Relaxed structures: Fm-3m YP(100) on P63mc InN(10-10)

6 cells of YP(100) on 5 of InN(10-10), with [001] along [0001]; the film is strained by +4.1% and +0.9% in the plane and −0.4% along its normal. The learned potential PET-MAD placed the film on the substrate, for up to three pairs of terminations. DFT then relaxed up to 6 Å on each side of the interface, with the rest of the substrate held and the rest of the film rigid, and the same atoms of each slab alone.

The interface (80 In, 80 N, 30 P and 30 Y atoms), relaxed in r2SCAN+rVV10:
220
Lattice="0 5.723 0 -17.7021 0 0 0 0 50.4" pbc="T T F"
N -15.933 3.538 7.147
N -12.393 3.538 7.147
N -8.852 3.538 7.147
N -5.312 3.538 7.147
N -1.771 3.538 7.147
In -15.934 5.551 7.435
In -12.393 5.551 7.435
In -8.853 5.551 7.435
In -5.313 5.551 7.435
In -1.772 5.551 7.435
In -14.162 2.881 8.077
In -10.621 2.881 8.077
In -7.081 2.881 8.077
In -3.541 2.881 8.077
In 0 2.881 8.077
N -14.163 0.724 8.161
N -10.623 0.724 8.161
N -7.083 0.724 8.161
N -3.542 0.724 8.161
N -0.002 0.724 8.161
N -14.162 3.559 10.195
N -10.622 3.559 10.195
N -7.081 3.559 10.195
N -3.541 3.559 10.195
N -0.001 3.559 10.195
In -14.163 5.714 10.263
In -10.622 5.714 10.263
In -7.082 5.714 10.263
In -3.542 5.714 10.263
In -0.001 5.714 10.263
N -15.933 0.715 11.223
N -12.393 0.715 11.223
N -8.852 0.715 11.223
N -5.312 0.715 11.223
N -1.772 0.715 11.223
In -15.932 2.888 11.212
In -12.392 2.888 11.212
In -8.851 2.888 11.212
In -5.311 2.888 11.212
In -1.771 2.888 11.212
In -15.932 0.011 13.268
In -12.392 0.011 13.268
In -8.851 0.011 13.268
In -5.311 0.011 13.268
In -1.77 0.011 13.268
N -15.932 3.566 13.268
N -12.392 3.566 13.268
N -8.851 3.566 13.268
N -5.311 3.566 13.268
N -1.77 3.566 13.268
N -14.162 0.705 14.29
N -10.621 0.705 14.29
N -7.081 0.705 14.29
N -3.54 0.705 14.29
N 0 0.705 14.29
In -14.162 2.872 14.29
In -10.621 2.872 14.29
In -7.081 2.872 14.29
In -3.54 2.872 14.29
In 0 2.872 14.29
In -14.162 0.011 16.334
In -10.621 0.011 16.334
In -7.081 0.011 16.334
In -3.54 0.011 16.334
In 0 0.011 16.334
N -14.162 3.566 16.334
N -10.621 3.566 16.334
N -7.081 3.566 16.334
N -3.54 3.566 16.334
N 0 3.566 16.334
N -15.932 0.705 17.356
N -12.392 0.705 17.356
N -8.851 0.705 17.356
N -5.311 0.705 17.356
N -1.77 0.705 17.356
In -15.932 2.872 17.356
In -12.392 2.872 17.356
In -8.851 2.872 17.356
In -5.311 2.872 17.356
In -1.77 2.872 17.356
In -15.932 0.011 19.4
In -12.392 0.011 19.4
In -8.851 0.011 19.4
In -5.311 0.011 19.4
In -1.77 0.011 19.4
N -15.932 3.566 19.4
N -12.392 3.566 19.4
N -8.851 3.566 19.4
N -5.311 3.566 19.4
N -1.77 3.566 19.4
N -14.162 0.705 20.422
N -10.621 0.705 20.422
N -7.081 0.705 20.422
N -3.54 0.705 20.422
N 0 0.705 20.422
In -14.162 2.872 20.422
In -10.621 2.872 20.422
In -7.081 2.872 20.422
In -3.54 2.872 20.422
In 0 2.872 20.422
In -14.162 0.011 22.466
In -10.621 0.011 22.466
In -7.081 0.011 22.466
In -3.54 0.011 22.466
In 0 0.011 22.466
N -14.162 3.566 22.466
N -10.621 3.566 22.466
N -7.081 3.566 22.466
N -3.54 3.566 22.466
N 0 3.566 22.466
N -15.932 0.705 23.488
N -12.392 0.705 23.488
N -8.851 0.705 23.488
N -5.311 0.705 23.488
N -1.77 0.705 23.488
In -15.932 2.872 23.488
In -12.392 2.872 23.488
In -8.851 2.872 23.488
In -5.311 2.872 23.488
In -1.77 2.872 23.488
In -1.77 0.013 25.527
N -15.933 3.559 25.507
N -12.379 3.592 25.543
N -8.862 3.592 25.543
N -5.308 3.559 25.507
N -1.77 3.57 25.527
In -15.936 5.718 25.526
In -5.305 5.718 25.526
In -12.366 0.044 25.559
In -8.876 0.044 25.559
N -14.17 0.678 26.538
N -7.071 0.678 26.538
In -14.168 2.838 26.494
In -7.073 2.838 26.494
In -17.694 2.858 26.505
In -3.547 2.859 26.505
N -3.539 0.695 26.556
N 0 0.695 26.556
N -10.621 0.776 26.649
In -10.62 2.948 26.591
N -14.269 3.494 28.525
N -6.971 3.493 28.525
N -17.631 3.564 28.54
N -3.609 3.565 28.541
In -3.495 0.023 28.615
In -0.044 0.022 28.614
In -14.184 5.663 28.582
In -7.056 5.663 28.582
N -10.62 3.797 28.694
In -10.62 0.281 28.797
In -1.769 3.053 29.445
In -15.964 2.555 29.533
In -5.277 2.556 29.533
In -12.449 3.038 29.523
In -8.79 3.037 29.523
N -1.769 0.903 29.65
N -15.938 0.37 29.693
N -5.302 0.371 29.693
N -12.539 0.883 29.667
N -8.701 0.882 29.667
Y -16.428 4.832 31.816
Y -4.809 4.83 31.817
Y -13.377 1.271 31.874
Y -7.858 1.271 31.873
Y -1.768 1.374 31.936
P -13.451 4.166 31.888
P -7.786 4.166 31.887
P -1.768 4.267 31.865
P -10.618 1.538 32.121
P -16.522 1.986 32.057
P -4.715 1.985 32.056
Y -10.618 4.324 32.158
Y -1.767 4.394 34.725
P -16.496 4.527 34.711
P -4.741 4.527 34.711
P -13.559 1.474 34.759
Y -10.618 1.505 34.834
P -7.677 1.474 34.759
P -1.767 1.515 34.766
Y -16.494 1.626 34.772
Y -4.742 1.626 34.772
Y -13.581 4.352 34.771
P -10.618 4.377 34.824
Y -7.655 4.351 34.771
P -16.519 1.55 37.575
Y -13.569 1.55 37.575
P -10.618 1.55 37.575
Y -7.668 1.55 37.575
P -4.718 1.55 37.575
Y -1.767 1.55 37.575
Y -16.519 4.412 37.575
P -13.569 4.412 37.575
Y -10.618 4.412 37.575
P -7.668 4.412 37.575
Y -4.718 4.412 37.575
P -1.767 4.412 37.575
Y -16.514 1.551 40.41
P -13.57 1.553 40.379
Y -10.614 1.551 40.41
P -7.669 1.553 40.379
Y -4.713 1.551 40.41
P -1.769 1.553 40.379
P -16.52 4.414 40.379
Y -13.564 4.413 40.41
P -10.62 4.414 40.379
Y -7.663 4.413 40.41
P -4.719 4.414 40.379
Y -1.762 4.413 40.41
Y -13.566 1.552 43.113
Y -7.665 1.552 43.113
Y -1.764 1.552 43.113
Y -16.516 4.413 43.113
Y -10.615 4.413 43.113
Y -4.715 4.413 43.113
P -16.515 1.552 43.234
P -10.614 1.552 43.234
P -4.713 1.552 43.234
P -13.564 4.414 43.234
P -7.664 4.414 43.234
P -1.763 4.414 43.234

The strained slab of Fm-3m YP(100) alone (30 P and 30 Y atoms), relaxed in r2SCAN+rVV10:
60
Lattice="0 5.723 0 -17.7021 0 0 0 0 25.6" pbc="T T F"
P -16.517 1.561 7.142
P -10.616 1.561 7.142
P -4.715 1.561 7.142
P -13.566 4.422 7.142
P -7.665 4.422 7.142
P -1.765 4.422 7.142
Y -13.566 1.56 7.265
Y -7.666 1.56 7.265
Y -1.765 1.56 7.265
Y -16.517 4.422 7.265
Y -10.616 4.422 7.265
Y -4.715 4.422 7.265
Y -16.517 1.56 9.975
P -13.567 1.56 9.993
Y -10.616 1.56 9.975
P -7.666 1.56 9.993
Y -4.715 1.56 9.975
P -1.766 1.56 9.993
P -16.517 4.422 9.993
Y -13.566 4.421 9.975
P -10.617 4.422 9.993
Y -7.666 4.421 9.975
P -4.716 4.422 9.993
Y -1.765 4.421 9.975
P -16.518 1.56 12.8
Y -13.567 1.56 12.8
P -10.617 1.56 12.8
Y -7.667 1.56 12.8
P -4.716 1.56 12.8
Y -1.766 1.56 12.8
Y -16.518 4.421 12.8
P -13.567 4.421 12.8
Y -10.617 4.421 12.8
P -7.667 4.421 12.8
Y -4.716 4.421 12.8
P -1.766 4.421 12.8
Y -16.513 1.561 15.636
P -13.569 1.562 15.605
Y -10.612 1.561 15.636
P -7.668 1.562 15.605
Y -4.712 1.561 15.636
P -1.768 1.562 15.605
P -16.519 4.424 15.605
Y -13.563 4.422 15.636
P -10.619 4.424 15.605
Y -7.662 4.422 15.636
P -4.718 4.424 15.605
Y -1.761 4.422 15.636
Y -13.564 1.561 18.338
Y -7.664 1.561 18.338
Y -1.763 1.561 18.338
Y -16.515 4.423 18.338
Y -10.614 4.423 18.338
Y -4.713 4.423 18.338
P -16.514 1.562 18.459
P -10.613 1.562 18.459
P -4.712 1.562 18.459
P -13.563 4.423 18.459
P -7.663 4.423 18.459
P -1.762 4.423 18.459
